Relaxed structures: ZnSe/Si0.125Ge0.875 on GaAs(110)

Each layer is strained to the substrate's lattice, and an alloy is one quasirandom cell.

A superlattice of the two layers (Ge56Se32Si8Zn32), relaxed in r2SCAN:
128
Lattice="7.9917 0 0 0 11.302 0 0 0 31.8286" pbc="T T T"
Zn 0.002 5.63 0.945
Zn 3.99 5.635 0.937
Zn 0.003 11.279 0.926
Zn 3.991 11.281 0.943
Se 1.997 4.145 1.017
Se 5.992 4.145 1.018
Se 1.998 9.792 1.016
Se 5.992 9.792 1.017
Se 3.996 1.264 3.036
Se 7.988 1.261 3.025
Zn 1.996 2.659 2.996
Zn 5.993 2.666 3
Se 3.996 6.915 3.035
Se 7.988 6.915 3.037
Zn 1.996 8.31 2.997
Zn 5.992 8.318 3.002
Se 1.996 4.096 4.979
Se 5.993 4.098 4.984
Zn 3.994 5.507 5.021
Zn 7.991 5.507 5.021
Se 1.996 9.75 4.979
Se 5.993 9.751 4.985
Zn 3.994 11.159 5.02
Zn 7.991 11.161 5.017
Se 0 1.274 7.008
Se 3.995 1.277 7.003
Zn 1.996 2.685 6.975
Zn 5.994 2.684 6.976
Se 0 6.928 7.004
Se 3.995 6.927 7.005
Zn 1.997 8.338 6.974
Zn 5.994 8.337 6.977
Se 1.997 4.1 8.967
Se 5.995 4.101 8.966
Zn 0.001 5.511 8.992
Zn 3.995 5.51 8.995
Se 1.997 9.753 8.968
Se 5.995 9.754 8.967
Zn 0.001 11.165 9.004
Zn 3.995 11.161 8.991
Zn 5.995 8.332 10.949
Se 0.001 1.274 11.006
Se 3.996 1.276 10.98
Zn 1.999 2.685 10.954
Zn 5.994 2.684 10.951
Se 0.001 6.924 10.984
Se 3.996 6.923 10.99
Zn 1.999 8.334 10.952
Se 2 4.089 12.944
Se 5.995 4.091 12.937
Se 2.002 9.739 12.94
Se 5.993 9.74 12.934
Zn 0.002 5.489 12.964
Zn 3.997 5.499 12.981
Zn 0.001 11.129 12.983
Zn 3.998 11.14 12.957
Se 4 1.317 14.932
Se 0 6.973 14.936
Se 0 1.299 15
Zn 2.008 2.8 15.036
Zn 5.987 2.809 15.031
Se 3.999 6.99 14.958
Zn 1.987 8.471 15.05
Zn 6.009 8.478 15.045
Ge 1.996 4.275 16.912
Ge 5.999 4.282 16.909
Ge 1.948 9.975 16.915
Ge 6.046 9.979 16.913
Ge 3.993 0.02 17.056
Si 0.005 0.079 17.06
Ge 0.006 5.679 17.056
Ge 3.993 5.674 17.068
Si 0.01 1.554 18.918
Ge 3.986 1.584 18.938
Ge 0.012 7.235 18.944
Ge 3.986 7.245 18.94
Ge 6.029 2.945 18.954
Ge 1.962 2.977 18.983
Ge 6 8.636 18.952
Ge 1.993 8.672 18.981
Ge 0.027 0.139 20.881
Ge 3.969 0.118 20.905
Si 1.99 4.374 20.934
Ge 6.002 4.372 20.932
Ge 0.028 5.767 20.908
Ge 3.968 5.764 20.903
Si 1.993 10.045 20.937
Ge 5.999 10.041 20.936
Ge 0.009 1.54 22.906
Ge 3.987 1.562 22.882
Ge 1.993 2.986 22.892
Ge 5.999 2.956 22.915
Ge 0.009 7.213 22.882
Ge 3.986 7.219 22.886
Ge 6.002 8.624 22.919
Ge 1.989 8.657 22.895
Ge 3.991 0.149 24.873
Si 0.005 0.174 24.892
Ge 1.994 4.38 24.901
Ge 5.998 4.381 24.902
Ge 0.005 5.8 24.873
Ge 3.991 5.795 24.874
Ge 1.965 10.069 24.902
Ge 6.027 10.069 24.903
Si 0.008 1.538 26.822
Ge 3.988 1.558 26.861
Ge 6.026 2.929 26.879
Ge 1.965 2.955 26.9
Ge 0.008 7.21 26.863
Ge 3.987 7.219 26.852
Ge 1.993 8.645 26.902
Ge 5.998 8.619 26.882
Ge 3.967 0.138 28.842
Ge 0.029 0.161 28.791
Si 1.991 4.395 28.841
Ge 6.001 4.395 28.848
Ge 0.029 5.787 28.842
Ge 3.967 5.779 28.823
Si 1.992 10.065 28.846
Ge 5.999 10.065 28.855
Ge 5.992 2.835 30.728
Ge 1.997 2.872 30.706
Ge 1.994 8.525 30.701
Ge 5.996 8.488 30.724
Ge 0.013 1.453 30.87
Ge 3.981 1.457 30.895
Ge 0.013 7.106 30.895
Ge 3.981 7.105 30.879
